Relaxed structures from a DFT study of EtOH adsorbed on bare Al(111)

They can include metastable forms and reference structures, such as a clean host or a free molecule. Learned potentials proposed many of the starting structures, and made any amorphous part.

The free adsorbate (C2H6O), relaxed in r2SCAN+rVV10:
9
C2H6O
C -1.015 -0.043 -0.039
C 0.451 0.282 0.108
O 1.193 -0.876 -0.268
H -1.283 -0.884 0.601
H -1.242 -0.312 -1.071
H -1.626 0.816 0.24
H 0.717 1.133 -0.532
H 0.676 0.56 1.146
H 2.129 -0.676 -0.184

A slab (Al64C2H6O), relaxed in r2SCAN+rVV10 with the first 32 atoms held:
73
Lattice="11.281 0 0 -5.6405 9.7697 0 0 0 28" pbc="T T F"
Al 0 1.628 5
Al 2.82 1.628 5
Al 5.641 1.628 5
Al 8.461 1.628 5
Al -1.41 4.071 5
Al 1.41 4.071 5
Al 4.23 4.071 5
Al 7.051 4.071 5
Al -2.82 6.513 5
Al 0 6.513 5
Al 2.82 6.513 5
Al 5.641 6.513 5
Al -4.23 8.956 5
Al -1.41 8.956 5
Al 1.41 8.956 5
Al 4.23 8.956 5
Al 1.41 0.814 7.303
Al 4.23 0.814 7.303
Al 7.051 0.814 7.303
Al 9.871 0.814 7.303
Al 0 3.257 7.303
Al 2.82 3.257 7.303
Al 5.641 3.257 7.303
Al 8.461 3.257 7.303
Al -1.41 5.699 7.303
Al 1.41 5.699 7.303
Al 4.23 5.699 7.303
Al 7.051 5.699 7.303
Al -2.82 8.141 7.303
Al 0 8.141 7.303
Al 2.82 8.141 7.303
Al 5.641 8.141 7.303
Al 2.8 0.008 9.621
Al 5.622 0.015 9.609
Al 8.456 0.003 9.616
Al 11.273 0.004 9.633
Al 1.395 2.45 9.627
Al 9.865 2.447 9.618
Al 4.212 2.452 9.624
Al 7.035 2.452 9.618
Al -0.007 4.912 9.635
Al 2.812 4.89 9.631
Al 5.624 4.897 9.623
Al 8.44 4.894 9.615
Al -1.41 7.326 9.629
Al 1.383 7.318 9.633
Al 4.217 7.337 9.63
Al 7.035 7.339 9.624
Al 5.621 1.644 11.949
Al 8.446 1.636 11.939
Al -1.437 4.074 11.912
Al 1.4 4.079 11.945
Al 7.027 4.079 11.95
Al -2.844 6.518 11.932
Al 2.814 6.52 11.949
Al -1.426 8.977 11.919
Al 1.397 8.976 11.895
Al -0.013 1.635 11.963
Al 2.804 1.639 11.96
Al 4.219 4.078 11.958
Al 5.625 6.522 11.961
Al -4.247 8.966 11.964
Al 4.221 8.965 11.965
Al -0.032 6.533 12.178
O 0.087 6.443 14.196
H 0.989 6.226 14.475
H -1.543 7.513 14.743
H 0.406 9.059 14.923
C -0.622 7.19 15.229
C 0.193 8.354 15.729
H -0.873 6.484 16.023
H 1.14 8.021 16.161
H -0.362 8.881 16.508

A slab (Al64C2H6O), relaxed in r2SCAN+rVV10 with the first 32 atoms held:
73
Lattice="11.281 0 0 -5.6405 9.7697 0 0 0 28" pbc="T T F"
Al 0 1.628 5
Al 2.82 1.628 5
Al 5.641 1.628 5
Al 8.461 1.628 5
Al -1.41 4.071 5
Al 1.41 4.071 5
Al 4.23 4.071 5
Al 7.051 4.071 5
Al -2.82 6.513 5
Al 0 6.513 5
Al 2.82 6.513 5
Al 5.641 6.513 5
Al -4.23 8.956 5
Al -1.41 8.956 5
Al 1.41 8.956 5
Al 4.23 8.956 5
Al 1.41 0.814 7.303
Al 4.23 0.814 7.303
Al 7.051 0.814 7.303
Al 9.871 0.814 7.303
Al 0 3.257 7.303
Al 2.82 3.257 7.303
Al 5.641 3.257 7.303
Al 8.461 3.257 7.303
Al -1.41 5.699 7.303
Al 1.41 5.699 7.303
Al 4.23 5.699 7.303
Al 7.051 5.699 7.303
Al -2.82 8.141 7.303
Al 0 8.141 7.303
Al 2.82 8.141 7.303
Al 5.641 8.141 7.303
Al 2.804 0.008 9.623
Al 5.625 0.014 9.615
Al 8.456 0.005 9.621
Al 11.275 0.006 9.633
Al -1.413 2.449 9.624
Al 1.395 2.45 9.63
Al 4.213 2.45 9.623
Al 7.039 2.451 9.618
Al -0.006 4.912 9.643
Al 2.812 4.889 9.628
Al 5.626 4.895 9.622
Al 8.443 4.891 9.614
Al -1.407 7.328 9.625
Al 1.385 7.321 9.634
Al 4.219 7.337 9.624
Al 7.036 7.34 9.619
Al 5.625 1.644 11.948
Al 8.449 1.639 11.945
Al -1.432 4.075 11.923
Al 7.031 4.079 11.95
Al -2.843 6.516 11.915
Al 2.816 6.518 11.939
Al -1.422 8.975 11.927
Al 1.398 8.979 11.919
Al -0.011 1.633 11.968
Al 2.807 1.636 11.959
Al 1.405 4.071 11.953
Al 4.222 4.076 11.953
Al 5.627 6.521 11.955
Al -4.245 8.966 11.961
Al 4.221 8.964 11.962
Al -0.023 6.541 12.168
O 0.121 6.454 14.194
H 0.551 5.608 14.404
H -1.303 7.719 14.89
H -1.735 6.005 15.024
C -0.93 6.732 15.166
C -0.364 6.705 16.561
H 0.44 7.434 16.669
H 0.024 5.715 16.812
H -1.149 6.945 17.279

A slab (Al64C2H6O), relaxed in r2SCAN+rVV10 with the first 32 atoms held:
73
Lattice="11.281 0 0 -5.6405 9.7697 0 0 0 28" pbc="T T F"
Al 0 1.628 5
Al 2.82 1.628 5
Al 5.641 1.628 5
Al 8.461 1.628 5
Al -1.41 4.071 5
Al 1.41 4.071 5
Al 4.23 4.071 5
Al 7.051 4.071 5
Al -2.82 6.513 5
Al 0 6.513 5
Al 2.82 6.513 5
Al 5.641 6.513 5
Al -4.23 8.956 5
Al -1.41 8.956 5
Al 1.41 8.956 5
Al 4.23 8.956 5
Al 1.41 0.814 7.303
Al 4.23 0.814 7.303
Al 7.051 0.814 7.303
Al 9.871 0.814 7.303
Al 0 3.257 7.303
Al 2.82 3.257 7.303
Al 5.641 3.257 7.303
Al 8.461 3.257 7.303
Al -1.41 5.699 7.303
Al 1.41 5.699 7.303
Al 4.23 5.699 7.303
Al 7.051 5.699 7.303
Al -2.82 8.141 7.303
Al 0 8.141 7.303
Al 2.82 8.141 7.303
Al 5.641 8.141 7.303
Al 2.803 0.007 9.624
Al 5.624 0.013 9.615
Al 8.455 0.003 9.619
Al 11.274 0.005 9.633
Al -1.413 2.447 9.622
Al 1.395 2.45 9.631
Al 4.213 2.451 9.622
Al 7.038 2.451 9.617
Al -0.005 4.912 9.641
Al 2.811 4.888 9.631
Al 5.625 4.895 9.622
Al 8.442 4.891 9.612
Al -1.408 7.328 9.625
Al 1.384 7.32 9.634
Al 4.218 7.337 9.625
Al 7.035 7.34 9.619
Al 5.624 1.643 11.947
Al 8.449 1.637 11.942
Al -1.433 4.072 11.918
Al 7.03 4.078 11.948
Al -2.845 6.516 11.913
Al 2.812 6.516 11.943
Al -1.424 8.974 11.933
Al 1.397 8.977 11.914
Al -0.012 1.631 11.968
Al 2.807 1.636 11.96
Al 1.404 4.069 11.956
Al 4.221 4.075 11.955
Al 5.625 6.52 11.957
Al -4.247 8.964 11.963
Al 4.219 8.962 11.963
Al -0.031 6.536 12.167
O 0.127 6.473 14.191
H 0.735 5.745 14.399
H -1.57 7.363 14.851
H -1.551 5.603 15.063
C -0.958 6.517 15.165
C -0.401 6.698 16.553
H 0.187 7.613 16.617
H 0.23 5.854 16.84
H -1.22 6.759 17.27

A slab (Al64C2H6O), relaxed in r2SCAN+rVV10 with the first 32 atoms held:
73
Lattice="11.281 0 0 -5.6405 9.7697 0 0 0 28" pbc="T T F"
Al 0 1.628 5
Al 2.82 1.628 5
Al 5.641 1.628 5
Al 8.461 1.628 5
Al -1.41 4.071 5
Al 1.41 4.071 5
Al 4.23 4.071 5
Al 7.051 4.071 5
Al -2.82 6.513 5
Al 0 6.513 5
Al 2.82 6.513 5
Al 5.641 6.513 5
Al -4.23 8.956 5
Al -1.41 8.956 5
Al 1.41 8.956 5
Al 4.23 8.956 5
Al 1.41 0.814 7.303
Al 4.23 0.814 7.303
Al 7.051 0.814 7.303
Al 9.871 0.814 7.303
Al 0 3.257 7.303
Al 2.82 3.257 7.303
Al 5.641 3.257 7.303
Al 8.461 3.257 7.303
Al -1.41 5.699 7.303
Al 1.41 5.699 7.303
Al 4.23 5.699 7.303
Al 7.051 5.699 7.303
Al -2.82 8.141 7.303
Al 0 8.141 7.303
Al 2.82 8.141 7.303
Al 5.641 8.141 7.303
Al 0.002 0 9.624
Al 5.627 0.009 9.626
Al 8.444 0.013 9.618
Al 4.224 2.445 9.619
Al 7.043 2.447 9.633
Al 9.854 2.45 9.624
Al 1.393 2.455 9.616
Al -0.018 4.893 9.623
Al 2.806 4.893 9.617
Al 5.637 4.889 9.621
Al 8.446 4.892 9.631
Al -1.42 7.33 9.631
Al 1.394 7.337 9.622
Al 4.211 7.333 9.611
Al -4.235 7.354 9.641
Al -2.847 9.762 9.634
Al -0.015 1.646 11.934
Al 2.805 1.648 11.916
Al 1.392 4.085 11.947
Al 4.217 4.078 11.942
Al 2.799 6.521 11.948
Al 5.616 6.514 11.914
Al -1.421 8.958 11.944
Al 4.204 8.958 11.909
Al 5.628 1.634 11.963
Al 8.442 1.636 11.962
Al -1.425 4.077 11.961
Al 7.037 4.072 11.968
Al -2.828 6.511 11.956
Al -0.01 6.517 11.956
Al 1.393 8.962 11.957
Al -4.264 8.978 12.168
O -4.118 8.902 14.196
H -3.513 8.168 14.394
H 11.113 0.017 14.882
H 5.447 8.018 14.977
C 6.059 8.908 15.15
C -4.691 8.981 16.558
H 1.557 0.105 16.699
H -4.087 8.103 16.799
H 5.756 9.012 17.261

A slab (Al64C2H6O), relaxed in r2SCAN+rVV10 with the first 32 atoms held:
73
Lattice="11.281 0 0 -5.6405 9.7697 0 0 0 28" pbc="T T F"
Al 0 1.628 5
Al 2.82 1.628 5
Al 5.641 1.628 5
Al 8.461 1.628 5
Al -1.41 4.071 5
Al 1.41 4.071 5
Al 4.23 4.071 5
Al 7.051 4.071 5
Al -2.82 6.513 5
Al 0 6.513 5
Al 2.82 6.513 5
Al 5.641 6.513 5
Al -4.23 8.956 5
Al -1.41 8.956 5
Al 1.41 8.956 5
Al 4.23 8.956 5
Al 1.41 0.814 7.303
Al 4.23 0.814 7.303
Al 7.051 0.814 7.303
Al 9.871 0.814 7.303
Al 0 3.257 7.303
Al 2.82 3.257 7.303
Al 5.641 3.257 7.303
Al 8.461 3.257 7.303
Al -1.41 5.699 7.303
Al 1.41 5.699 7.303
Al 4.23 5.699 7.303
Al 7.051 5.699 7.303
Al -2.82 8.141 7.303
Al 0 8.141 7.303
Al 2.82 8.141 7.303
Al 5.641 8.141 7.303
Al 2.803 0.007 9.624
Al 5.623 0.014 9.614
Al 8.455 0.003 9.617
Al 11.275 0.005 9.634
Al 1.396 2.45 9.631
Al 9.867 2.445 9.616
Al 4.212 2.451 9.623
Al 7.036 2.451 9.617
Al -0.004 4.913 9.635
Al 2.811 4.889 9.632
Al 5.624 4.896 9.624
Al 8.44 4.894 9.61
Al -1.408 7.328 9.628
Al 1.384 7.32 9.635
Al 4.218 7.336 9.627
Al 7.035 7.34 9.622
Al 5.623 1.645 11.948
Al 8.448 1.637 11.938
Al -1.433 4.073 11.897
Al 7.03 4.08 11.949
Al -2.844 6.517 11.921
Al 2.812 6.518 11.945
Al -1.423 8.974 11.93
Al 1.396 8.977 11.911
Al -0.012 1.632 11.967
Al 2.806 1.637 11.962
Al 1.402 4.073 11.953
Al 4.22 4.077 11.957
Al 5.625 6.522 11.961
Al -4.247 8.965 11.965
Al 4.22 8.963 11.964
Al -0.031 6.533 12.183
O 0.117 6.482 14.202
H 0.743 5.798 14.482
H -1.593 7.413 14.763
H -2.027 4.964 14.943
C -0.868 6.754 15.243
C -1.506 5.486 15.748
H -0.358 7.309 16.032
H -0.764 4.811 16.18
H -2.233 5.728 16.526

The free adsorbate (C2H6O), relaxed in r2SCAN+rVV10:
9
C2H6O
C -0.569 -0.595 0.402
C 0.102 0.655 -0.129
O 1.025 0.378 -1.178
H 0.166 -1.273 0.845
H -1.082 -1.125 -0.401
H -1.297 -0.345 1.176
H -0.634 1.329 -0.568
H 0.599 1.198 0.686
H 1.692 -0.222 -0.832

A slab (Al64C2H6O), relaxed in rev-vdW-DF2 with the first 32 atoms held:
73
Lattice="11.4311 0 0 -5.7155 9.8996 0 0 0 28.3724" pbc="T T F"
Al 0 1.65 5.066
Al 2.857 1.65 5.066
Al 5.716 1.65 5.066
Al 8.573 1.65 5.066
Al -1.429 4.125 5.066
Al 1.429 4.125 5.066
Al 4.286 4.125 5.066
Al 7.145 4.125 5.066
Al -2.857 6.6 5.066
Al 0 6.6 5.066
Al 2.857 6.6 5.066
Al 5.716 6.6 5.066
Al -4.286 9.075 5.066
Al -1.429 9.075 5.066
Al 1.429 9.075 5.066
Al 4.286 9.075 5.066
Al 1.429 0.825 7.4
Al 4.286 0.825 7.4
Al 7.145 0.825 7.4
Al 10.002 0.825 7.4
Al 0 3.3 7.4
Al 2.858 3.3 7.4
Al 5.716 3.3 7.4
Al 8.573 3.3 7.4
Al -1.429 5.775 7.4
Al 1.429 5.775 7.4
Al 4.286 5.775 7.4
Al 7.145 5.775 7.4
Al -2.857 8.249 7.4
Al 0 8.249 7.4
Al 2.858 8.249 7.4
Al 5.716 8.249 7.4
Al 5.721 0.001 9.744
Al -1.41 2.462 9.747
Al 7.15 2.471 9.745
Al 8.574 4.945 9.736
Al -1.406 7.414 9.746
Al 2.875 9.889 9.75
Al 1.436 2.47 9.766
Al 4.289 2.471 9.752
Al 2.871 4.94 9.77
Al 5.719 4.949 9.753
Al 0.021 4.968 9.761
Al -4.282 7.427 9.752
Al 1.423 7.402 9.762
Al 4.295 7.422 9.76
Al -5.7 9.892 9.769
Al -2.855 9.895 9.754
Al 0.029 1.629 12.148
Al 2.885 1.633 12.135
Al 5.738 1.642 12.112
Al 8.601 1.635 12.112
Al -1.41 4.105 12.056
Al 1.46 4.103 12.138
Al 4.315 4.108 12.131
Al 7.164 4.111 12.111
Al -2.836 6.581 12.077
Al 2.886 6.582 12.123
Al 5.741 6.585 12.134
Al -4.258 9.058 12.139
Al -1.399 9.063 12.095
Al 1.453 9.07 12.081
Al 4.316 9.058 12.143
Al 0.01 6.595 12.35
O 0.171 6.532 14.399
H 0.791 5.82 14.667
H -1.553 7.464 14.951
H -2.007 4.996 15.067
C -0.837 6.782 15.433
C -1.499 5.505 15.9
H -0.768 4.811 16.343
H -0.336 7.32 16.252
H -2.249 5.74 16.67

A slab (Al64C2H6O), relaxed in vdW-DF2 with the first 32 atoms held:
73
Lattice="11.5698 0 0 -5.7849 10.0198 0 0 0 28.7168" pbc="T T F"
Al 0 1.67 5.128
Al 2.892 1.67 5.128
Al 5.785 1.67 5.128
Al 8.678 1.67 5.128
Al -1.446 4.175 5.128
Al 1.446 4.175 5.128
Al 4.338 4.175 5.128
Al 7.231 4.175 5.128
Al -2.892 6.68 5.128
Al 0 6.68 5.128
Al 2.892 6.68 5.128
Al 5.785 6.68 5.128
Al -4.338 9.185 5.128
Al -1.446 9.185 5.128
Al 1.446 9.185 5.128
Al 4.338 9.185 5.128
Al 1.446 0.835 7.49
Al 4.338 0.835 7.49
Al 7.231 0.835 7.49
Al 10.124 0.835 7.49
Al 0 3.34 7.49
Al 2.892 3.34 7.49
Al 5.785 3.34 7.49
Al 8.678 3.34 7.49
Al -1.446 5.845 7.49
Al 1.446 5.845 7.49
Al 4.338 5.845 7.49
Al 7.231 5.845 7.49
Al -2.892 8.349 7.49
Al 0 8.349 7.49
Al 2.892 8.349 7.49
Al 5.785 8.349 7.49
Al -1.411 2.482 9.868
Al 1.468 2.493 9.89
Al 4.353 2.494 9.873
Al 7.248 2.494 9.864
Al -2.875 4.997 9.856
Al 0.036 5.023 9.875
Al 2.919 4.992 9.899
Al 5.8 5.001 9.874
Al -4.32 7.509 9.87
Al -1.409 7.497 9.856
Al 1.453 7.481 9.875
Al 4.361 7.502 9.883
Al -5.754 10.003 9.89
Al -2.876 10.007 9.874
Al 0.019 10.008 9.866
Al 2.927 10.001 9.87
Al -1.401 4.15 12.211
Al -2.836 6.652 12.229
Al 1.49 9.159 12.236
Al 0.054 1.635 12.314
Al 2.943 1.635 12.298
Al 5.827 1.647 12.267
Al 8.725 1.643 12.274
Al 1.496 4.142 12.312
Al 4.386 4.146 12.294
Al 7.272 4.15 12.264
Al 2.94 6.652 12.292
Al 5.837 6.653 12.295
Al -1.391 9.148 12.252
Al -4.282 9.152 12.297
Al 4.393 9.155 12.308
Al 0.041 6.658 12.6
O 0.185 6.6 14.73
H 0.807 5.913 15.039
H -1.467 7.654 15.324
H -2.12 5.227 15.418
C -0.814 6.919 15.793
C -1.577 5.681 16.248
H -0.269 7.396 16.609
H -0.902 4.934 16.675
H -2.298 5.964 17.02

The free adsorbate (C2H6O), relaxed in rev-vdW-DF2:
9
C2H6O
C -1.019 -0.044 -0.039
C 0.452 0.283 0.109
O 1.199 -0.881 -0.269
H -1.291 -0.89 0.605
H -1.25 -0.313 -1.079
H -1.634 0.822 0.242
H 0.72 1.14 -0.536
H 0.678 0.564 1.154
H 2.145 -0.681 -0.186

The free adsorbate (C2H6O), relaxed in vdW-DF2:
9
C2H6O
C -1.028 -0.043 -0.039
C 0.45 0.294 0.113
O 1.213 -0.888 -0.276
H -1.297 -0.882 0.605
H -1.254 -0.314 -1.072
H -1.642 0.818 0.236
H 0.721 1.14 -0.529
H 0.68 0.562 1.15
H 2.156 -0.686 -0.187
